Relaxed structures: amorphous Hf77Nb16Si7 oxide

A learned potential made each cell by melting and quenching, and DFT then relaxed it at 0 K.

A cell of the glass, with its volume free (Hf25Nb6O69Si2), relaxed in r2SCAN+rVV10:
102
Lattice="10.8599 0 0 0 10.8599 0 0 0 10.8599" pbc="T T T"
Nb 1.797 0.333 0.015
Hf 6.37 0.726 0.115
O 1.594 2.326 0.093
O 3.739 1.159 0.348
O 8.193 3.594 0.257
Nb 5.812 7.895 0.404
Nb 10.444 8.588 0.394
Hf 9.278 5.536 0.486
O 0.696 5.259 0.828
O 7.017 5.901 0.77
O 4.562 6.58 0.945
O 5.537 9.716 0.954
O 2.987 4.228 1.063
Nb 2.693 6.12 1.415
O 10.191 1.974 1.551
O 9.562 7.265 1.626
O 7.779 10.756 1.665
O 2.146 10.592 1.807
Hf 0.934 3.393 1.862
O 10.379 9.78 1.885
O 1.411 7.619 2.113
O 5.832 1.274 2.158
O 5.453 4.042 2.208
O 9.654 4.785 2.439
O 6.467 7.863 2.382
Hf 3.812 1.006 2.452
Hf 9.272 0.517 2.845
O 2.178 2.129 2.915
Hf 5.852 5.853 2.867
Hf 6.373 9.819 2.921
O 1.636 5.098 3.064
O 3.76 6.369 3.07
Hf 10.83 6.394 3.071
Hf 1.107 9.393 3.348
O 4.424 10.275 3.434
Hf 6.287 2.811 3.547
O 8.257 2.101 3.7
O 0.106 3.122 3.713
O 7.358 4.609 3.801
O 0.197 0.272 4.003
O 8.196 9.906 4.027
O 4.448 2.034 4.151
O 10.823 8.023 4.334
Hf 9.217 3.932 4.392
Hf 3.025 5.155 4.603
O 5.036 5.244 4.719
Hf 1.237 1.913 4.767
O 2.354 9.426 4.784
O 10.408 5.583 4.894
O 5.878 9.042 4.983
O 7.167 6.716 5.192
O 2.572 3.332 5.444
O 2.169 6.56 5.525
Hf 7.775 8.523 5.479
Hf 4.132 9.892 5.541
O 6.215 3.068 5.654
O 10.387 2.374 5.906
Hf 4.419 2.343 6.194
O 8.457 4.5 6.241
Hf 6.458 5.088 6.185
O 2.531 0.789 6.267
Hf 0.371 6.994 6.265
O 5.118 0.513 6.394
O 9.381 7.834 6.593
O 4.401 4.376 7.013
O 9.911 0.071 7.229
Si 10.31 1.616 7.325
O 3.891 9.004 7.381
O 7.529 9.278 7.365
O 5.524 6.621 7.606
O 10.783 5.557 7.699
O 0.657 8.504 7.83
Si 2.387 1.088 7.875
O 0.927 1.775 8.019
Hf 9.076 4.48 8.126
O 2.429 6.641 8.056
Hf 9.553 9.212 8.055
O 3.587 2.09 8.3
O 9.33 2.455 8.295
O 6.917 4.174 8.294
Nb 4.062 5.656 8.28
Hf 5.741 9.082 8.374
Hf 2.502 8.507 8.95
O 2.444 10.71 8.969
O 2.542 4.313 9.107
O 5.728 10.725 9.315
Hf 1.008 5.522 9.503
O 8.268 5.669 9.539
O 6.882 8.053 9.796
O 4.375 8.273 9.801
O 10.334 4.137 9.904
O 4.816 4.932 9.896
O 9.268 9.273 10.043
O 8.109 1.068 10.2
Nb 6.727 4.429 10.205
O 10.468 6.934 10.165
O 0.046 0.483 10.303
Hf 3.644 3.086 10.318
Hf 9.669 2.12 10.453
O 5.727 2.69 10.473
O 2.364 6.809 10.481
O 1.352 9.155 10.59

A cell of the glass, with its volume free (Hf25Nb4O66Si3), relaxed in r2SCAN+rVV10:
98
Lattice="10.6743 0 0 0 10.6743 0 0 0 10.6743" pbc="T T T"
O 10.238 3.498 0.139
O 0.241 5.942 0.066
O 4.961 1.55 0.357
Hf 6.647 4.924 0.501
Hf 8.993 7.493 0.466
O 7.313 3.028 0.744
Hf 9.067 1.982 0.834
Hf 3.842 3.221 0.826
O 2.738 7.466 0.752
O 0.189 8.452 0.828
O 7.38 8.566 0.831
Hf 4.624 6.911 1.409
Hf 4.301 10.567 1.513
O 4.764 4.814 1.575
Hf 0.031 4.782 1.8
O 2.267 10.054 1.813
Hf 0.215 10.302 1.813
O 8.882 0.267 2.039
O 2.174 3.986 2.129
O 9.218 6.228 2.082
O 0.306 1.64 2.176
O 6.583 6.278 2.188
O 3.467 1.707 2.291
O 9.058 3.515 2.448
O 6.06 0.082 2.617
Hf 2.07 8.071 2.602
O 4.393 8.587 2.578
O 1.023 6.285 2.912
O 3.389 6.406 3.075
Hf 1.821 2.19 3.273
O 8.382 8.716 3.428
Nb 7.639 10.432 3.445
O 0.504 9.191 3.509
Hf 7.943 6.802 3.57
O 0.471 3.923 3.801
Nb 2.209 5.092 4.071
O 8.625 1.371 4.373
Hf 9.187 3.564 4.398
O 2.752 8.433 4.608
O 9.218 5.656 4.682
Hf 4.411 7.243 4.679
O 1.47 0.866 4.766
O 6.388 7.462 4.752
O 2.583 3.231 4.957
O 4.078 5.205 4.991
O 5.207 1.789 5.349
O 7.037 10.198 5.287
O 7.392 3.918 5.383
Hf 1.334 9.586 5.385
O 1.394 5.784 5.559
Si 9.199 1.193 5.925
O 10.229 2.48 5.902
Hf 4.293 3.469 6.167
O 10.007 10.504 6.211
O 0.329 8.196 6.346
Hf 10.276 6.333 6.369
Nb 6.13 0.822 6.617
O 4.594 7.363 6.607
O 8.507 7.594 6.599
O 4.992 9.932 6.621
Hf 1.503 1.754 6.678
Hf 6.561 8.402 6.652
O 7.968 1.579 6.882
O 2.314 10.483 6.967
Nb 7.363 4.176 7.268
O 9.203 4.848 7.257
O 3.206 2.332 7.358
O 5.895 2.829 7.538
O 6.31 5.623 7.588
O 3.712 4.738 7.703
Hf 9.547 8.992 7.682
O 7.642 9.846 7.71
O 0.973 4.158 8.126
O 0.423 1.3 8.269
O 10.577 6.745 8.413
Hf 4.475 6.592 8.504
O 5.833 8.287 8.546
Hf 3.841 10.004 8.497
O 5.608 0.559 8.586
Si 2.452 4.382 8.754
O 3.098 8.183 8.751
O 0.571 9.351 8.91
O 8.056 3.464 8.971
Hf 9.907 4.771 9.242
Si 0.894 0.24 9.38
O 2.599 5.9 9.383
O 8.756 8.553 9.456
O 2.489 0.238 9.701
Hf 6.359 2.19 9.661
Hf 1.385 7.523 9.83
Hf 6.938 9.577 9.798
O 2.643 3.346 9.968
O 5.341 3.897 10.011
O 8.283 5.795 10.231
O 7.767 0.772 10.259
O 5.421 6.484 10.313
O 4.875 9.635 10.52
O 10.571 0.527 10.638

A cell of the glass, with its volume free (Hf25Nb6O69Si2), relaxed in r2SCAN+rVV10:
102
Lattice="10.8143 0 0 0 10.8143 0 0 0 10.8143" pbc="T T T"
Hf 1.382 0.455 0.243
O 3.124 1.511 0.203
O 7.282 2.729 0.222
Hf 2.735 3.501 0.183
O 9.032 4.833 0.241
Hf 7.761 0.676 0.321
Hf 10.41 3.222 0.313
O 10.026 0.952 0.527
O 10.333 7.389 0.648
O 3.11 7.563 0.626
Hf 1.348 6.379 0.669
Nb 4.829 9.745 0.959
O 7.673 7.31 1.077
Nb 6.166 3.936 1.328
O 6.728 9.898 1.333
O 1.338 2.665 1.375
O 4.444 3.143 1.435
O 2.823 5.12 1.408
O 5.411 5.756 1.476
O 0.132 4.981 1.818
O 0.933 10.377 1.897
Hf 9.074 6.057 1.979
O 4.239 0.179 2.24
O 8.046 1.004 2.205
O 9.857 2.714 2.248
O 5.071 8.295 2.247
O 7.7 4.55 2.482
Hf 3.727 6.717 2.518
Hf 10.049 0.365 2.618
O 1.731 7.136 2.629
O 9.042 9.345 2.647
Nb 7.348 8.638 2.719
O 6.231 2.653 2.91
Hf 4.391 1.899 3.205
Hf 0.824 3.579 3.228
Hf 8.257 2.695 3.459
O 9.992 6.777 3.594
O 7.274 6.896 3.563
O 0.704 1.506 3.706
O 2.883 3.093 3.801
O 4.466 5.426 3.971
O 6.721 9.509 4.24
O 9.949 3.853 4.388
O 9.013 1.054 4.481
O 1.547 5.182 4.473
Hf 0.849 7.138 4.479
O 0.241 9.912 4.695
O 2.776 0.326 4.802
O 2.979 7.752 4.797
Si 1.165 0.464 4.852
Hf 6.329 5.683 4.877
O 5.226 1.693 5.1
O 7.353 3.725 5.107
Hf 3.202 4.436 5.393
O 5.455 7.418 5.712
Si 4.003 8.192 5.974
O 4.658 9.757 6.038
O 7.97 5.955 6.094
O 8.612 8.813 6.072
Hf 9.481 10.664 6.069
Hf 9.368 4.382 6.187
Nb 6.627 9.417 6.174
O 0.571 1.01 6.267
O 5.081 4.637 6.288
Nb 3.752 0.979 6.388
O 3.017 2.648 6.401
O 0.194 6.491 6.362
O 7.363 0.306 6.49
Hf 6.766 2.321 6.522
O 8.826 2.554 6.861
O 0.338 3.777 7.156
O 2.768 5.151 7.357
O 3.33 8.101 7.43
Hf 8.427 7.237 7.556
O 5.279 1.408 7.655
O 6.782 8.463 7.74
O 9.713 0.19 7.982
O 3.003 0.312 7.961
Hf 10.631 1.965 8.036
O 6.63 3.681 8.005
Hf 0.886 5.59 8.025
O 9.434 5.328 8.14
Hf 4.739 4.674 8.306
O 9.997 7.956 8.525
O 7.443 6.415 9.152
O 3.88 3.179 9.286
O 4.438 6.364 9.285
Hf 4.211 1.06 9.416
O 9.341 2.808 9.41
Hf 8.009 4.349 9.4
O 1.553 6.999 9.446
Hf 3.295 8.095 9.434
O 0.965 2.04 9.685
O 0.837 9.728 9.886
Nb 10.093 8.783 10.142
O 1.091 4.612 10.178
O 6.071 4.685 10.237
O 5.28 8.54 10.207
O 8.572 9.768 10.312
O 3.358 10.055 10.387
O 5.763 0.455 10.484
Hf 6.128 6.792 10.62

A cell of the glass, with its volume free (Hf25Nb4O66Si3), relaxed in r2SCAN+rVV10:
98
Lattice="10.9944 0 0 0 10.9944 0 0 0 10.9944" pbc="T T T"
O 2.293 5.568 0.057
O 4.998 4.821 0.261
O 9.092 8.785 0.289
O 5.303 2.213 0.529
Hf 7.025 8.627 0.549
O 0.874 9.668 0.492
O 7.767 1.493 0.596
O 10.334 5.293 0.589
Hf 3.986 6.714 0.612
Nb 10.148 10.264 0.604
Si 4.558 3.497 1.128
Hf 0.993 4.205 1.148
O 6.183 10.293 1.213
O 2.953 3.384 1.448
Hf 8.664 5.673 1.642
O 3.133 10.565 1.641
O 10.973 2.715 1.901
O 4.916 8.15 2.036
O 7.794 7.486 2.108
Hf 6.954 2.313 2.187
O 7.837 4.057 2.184
O 9.85 10.912 2.259
O 3.887 5.974 2.464
O 5.147 3.616 2.651
Hf 4.75 10.102 2.683
O 1.379 5.12 2.908
O 5.482 1.052 3.107
Hf 10.237 1.597 3.334
O 9.651 6.033 3.409
Hf 3.252 4.299 3.524
O 8.097 1.548 3.616
Hf 4.705 7.182 4.002
Hf 8.672 7.919 4.021
O 2.574 8.203 4.017
O 10.671 8.599 4.003
O 0.92 0.897 4.113
O 7.888 9.694 4.113
O 3.689 0.075 4.418
O 5.124 9.142 4.44
Si 4.715 1.326 4.526
O 10.048 3.316 4.516
Hf 0.077 5.062 4.519
O 6.653 6.767 4.66
Si 1.096 8.229 4.696
O 3.803 2.638 4.754
O 1.731 3.794 4.926
O 3.881 5.531 4.918
Hf 7.787 0.256 5.332
O 9.739 0.958 5.406
O 5.923 1.235 5.62
O 0.757 6.84 5.556
Hf 3.583 9.54 5.809
Hf 0.644 0.296 5.941
O 8.94 7.184 5.888
O 1.429 9.378 5.899
O 7.989 4.004 6.162
O 4.088 7.653 6.184
Nb 9.54 2.914 6.416
O 5.681 4.6 6.399
O 10.462 4.785 6.443
Hf 7.378 5.917 6.421
Nb 2.503 2.924 6.453
O 2.474 0.873 6.66
O 0.553 2.34 6.806
O 8.057 10.016 6.87
O 8.083 1.723 6.99
Hf 4.275 5.875 6.988
Hf 6.346 2.816 7.241
O 2.491 4.783 7.166
O 4.262 2.597 7.253
Hf 10.415 6.775 7.279
O 4.25 10.196 7.498
O 10.615 0.195 7.758
O 6.141 6.582 7.864
O 8.803 5.864 8.136
O 10.104 8.447 8.296
Hf 3.805 0.858 8.415
O 9.773 3.066 8.484
Hf 9.061 10.062 8.489
O 2.28 2.697 8.625
O 5.841 1.336 8.675
O 6.827 3.85 8.856
O 0.366 5.771 8.852
Hf 0.398 1.713 8.957
O 4.023 5.592 9.035
Hf 2.093 4.73 9.206
O 1.943 0.321 9.518
Hf 9.694 4.774 9.616
Hf 6.193 5.522 9.623
O 7.394 9.987 9.862
O 10.065 0.472 10.138
O 0.585 3.498 10.203
O 4.345 10.938 10.226
Hf 6.329 0.646 10.496
O 7.996 5.565 10.654
O 5.811 7.292 10.708
O 3.14 8.329 10.668
Nb 2.705 10.09 10.909

A cell of the glass, with its volume free (Hf25Nb6O69Si2), relaxed in r2SCAN+rVV10:
102
Lattice="10.8762 0 0 0 10.8762 0 0 0 10.8762" pbc="T T T"
O 0.602 10.5 0.035
O 9.237 8.846 0.416
O 3.19 0.822 0.525
O 1.404 3.303 0.628
O 6.452 5.243 0.611
O 6.809 10.182 0.566
O 9.738 1.62 0.665
Hf 10.352 3.509 0.791
O 4.1 3.38 0.932
Nb 5.967 3.467 1.026
Hf 2.539 4.957 1.018
Hf 0.195 8.139 0.999
Hf 4.786 10.483 1.099
Hf 8.636 10.837 1.256
O 1.019 6.248 1.36
Hf 5.726 6.999 1.64
Hf 1.691 0.189 1.761
O 5.592 1.318 1.915
O 4.58 8.616 1.952
O 4.13 5.833 2.133
O 1.515 8.98 2.291
O 10.464 10.826 2.407
O 10.206 4.253 2.59
O 9.942 7.297 2.569
O 1.535 1.793 2.742
O 6.602 3.388 2.793
O 3.397 10.522 2.825
O 7.963 1.117 2.922
O 2.021 4.569 3
O 6.987 7.032 3.073
O 8.476 9.585 3.06
Si 6.485 1.771 3.219
Hf 0.269 5.83 3.363
Nb 3.039 8.742 3.613
Hf 8.57 7.772 3.931
O 1.967 6.973 4.067
Nb 9.622 10.846 4.121
Hf 1.412 2.941 4.24
Hf 3.573 5.479 4.213
O 10.32 2.068 4.406
O 4.384 7.578 4.404
O 3.475 3.398 4.544
O 5.73 1.575 4.617
O 5.5 5.417 4.935
O 0.291 10.416 4.937
O 0.636 4.67 5.112
O 10.041 6.787 5.093
O 8.164 3.648 5.248
O 2.671 9.458 5.243
O 8.55 0.962 5.537
Si 9.233 2.494 5.548
O 8.921 9.21 5.483
O 6.341 9.341 5.831
O 1.967 1.736 5.896
Hf 4.236 2.19 5.914
O 7.586 6.874 5.931
Hf 5.498 7.601 6.086
Hf 6.819 4.752 6.184
O 3.022 5.503 6.17
Hf 1.009 6.121 6.524
Hf 1.247 9.95 6.669
O 4.383 0.385 6.772
Hf 7.645 10.477 6.81
O 10.004 2.88 6.904
O 5.661 3.24 6.859
O 0.331 8.224 6.867
Nb 9.141 7.679 6.953
O 5.535 5.964 7.508
Hf 1.148 2.462 7.617
O 10.026 6.164 7.637
O 4.549 8.435 7.644
O 0.1 0.391 7.798
O 7.53 1.341 7.768
O 3.21 3.048 7.784
O 0.891 4.463 7.816
O 8.894 9.306 7.953
O 2.262 6.699 8.079
Hf 3.616 5.095 8.181
O 2.581 9.808 8.198
O 7.662 4.392 8.252
Nb 4.582 10.326 8.343
O 6.464 9.963 8.53
Hf 9.724 4.378 8.551
O 7.827 7.229 8.586
Hf 6.45 2.576 8.753
O 4.857 1.326 9.286
O 1.717 1.531 9.304
Hf 3.008 8.048 9.314
O 10.425 2.641 9.352
O 5.213 4.124 9.403
Hf 6.341 5.991 9.454
Nb 10.561 0.736 9.717
O 4.36 6.575 9.773
Hf 7.772 8.977 9.845
O 2.702 4.527 9.897
O 8.863 10.857 9.917
Hf 3.252 2.476 10.068
O 4.244 9.581 10.181
O 9.614 4.894 10.424
O 1.397 7.979 10.356
O 7.078 2.566 10.718
O 6.559 7.609 10.752

A cell of the glass, with its volume free (Hf25Nb6O69Si2), relaxed in r2SCAN+rVV10:
102
Lattice="10.8752 0 0 0 10.8752 0 0 0 10.8752" pbc="T T T"
O 4.168 7.892 0.226
O 8.999 8.252 0.246
Hf 2.976 1.299 0.274
Hf 5.605 3.407 0.319
O 4.893 5.409 0.396
O 4.991 1.271 0.521
Hf 0.614 3.586 0.564
O 10.451 5.649 0.586
O 6.228 9.229 0.709
O 9.878 2.28 0.766
O 7.371 2.13 1.07
Hf 2.579 8.861 1.198
Hf 6.473 0.203 1.307
Hf 5.779 7.117 1.256
O 1.821 2.305 1.424
O 0.569 8.611 1.627
O 8.498 10.652 1.626
O 7.66 5.849 1.674
O 2.365 6.762 1.651
Hf 9.511 8.95 2.071
O 3.108 10.806 2.12
O 5.193 3.378 2.181
Nb 0.562 6.298 2.185
O 0.846 4.517 2.374
Hf 9.242 1.455 2.578
O 4.51 8.151 2.712
O 7.637 8.203 2.817
O 9.756 7.05 2.879
O 6.04 10.578 3.171
O 5.945 6.294 3.301
O 10.213 10.682 3.421
O 3.521 5.389 3.594
Nb 8.06 6.124 3.644
O 2.391 8.965 3.612
Si 2.912 10.503 3.713
O 10.175 2.598 3.835
O 7.769 1.698 3.899
Hf 5.218 4.341 3.891
O 1.195 6.739 4.034
O 7.266 4.302 4.104
Nb 3.172 7.106 4.072
Hf 6.1 8.537 4.052
O 1.688 0.424 4.491
O 9.49 5.201 4.567
Si 0.231 10.59 4.794
O 4.061 10.82 4.848
Hf 6.175 0.903 4.853
O 4.79 2.446 4.868
Hf 8.817 3.298 5.093
O 7.393 7.117 5.177
O 0.038 9.028 5.239
O 4.527 7.958 5.339
O 6.435 9.837 5.546
O 5.134 4.962 5.894
O 2.688 6.585 5.953
Hf 0.626 6.897 5.994
O 10.641 0.402 6.196
Hf 3.473 1.515 6.339
O 7.306 2.234 6.365
O 9.604 7.257 6.499
O 10.079 2.998 6.764
O 8.181 4.675 6.824
O 5.416 0.786 6.895
Hf 4.908 9.571 6.983
O 1.814 2.397 7.11
Hf 4.488 6.516 7.118
O 8.343 10.648 7.119
Hf 9.992 9.297 7.188
Hf 6.141 3.754 7.268
O 0.641 5.285 7.317
Hf 7.727 6.808 7.275
O 6.029 7.854 7.35
O 4.225 3.007 7.531
O 0.899 8.215 7.502
O 3.084 10.711 7.459
Nb 9.904 4.585 7.873
Hf 0.144 1.493 7.969
O 3.666 8.26 8.023
Nb 7.175 0.766 8.068
O 6.155 5.514 8.128
O 8.504 8.469 8.341
O 3.433 5.519 8.556
O 6.09 10.063 8.608
O 0.223 10.42 8.572
O 9.048 1.634 8.67
Hf 2.643 3.596 8.692
O 8.98 5.977 8.825
Hf 2.067 9.276 8.758
O 6.622 2.568 9.026
O 10.18 3.632 9.49
O 1.442 2.07 9.631
Hf 7.413 9.046 9.944
O 7.632 0.344 10.086
O 3.858 3.002 10.17
O 1.864 7.844 10.177
Nb 8.431 2.466 10.311
O 1.838 4.693 10.321
O 6.847 7.134 10.288
Hf 3.139 6.276 10.436
O 7.71 4.203 10.532
O 2.515 10.308 10.529
Hf 8.601 6.171 10.817
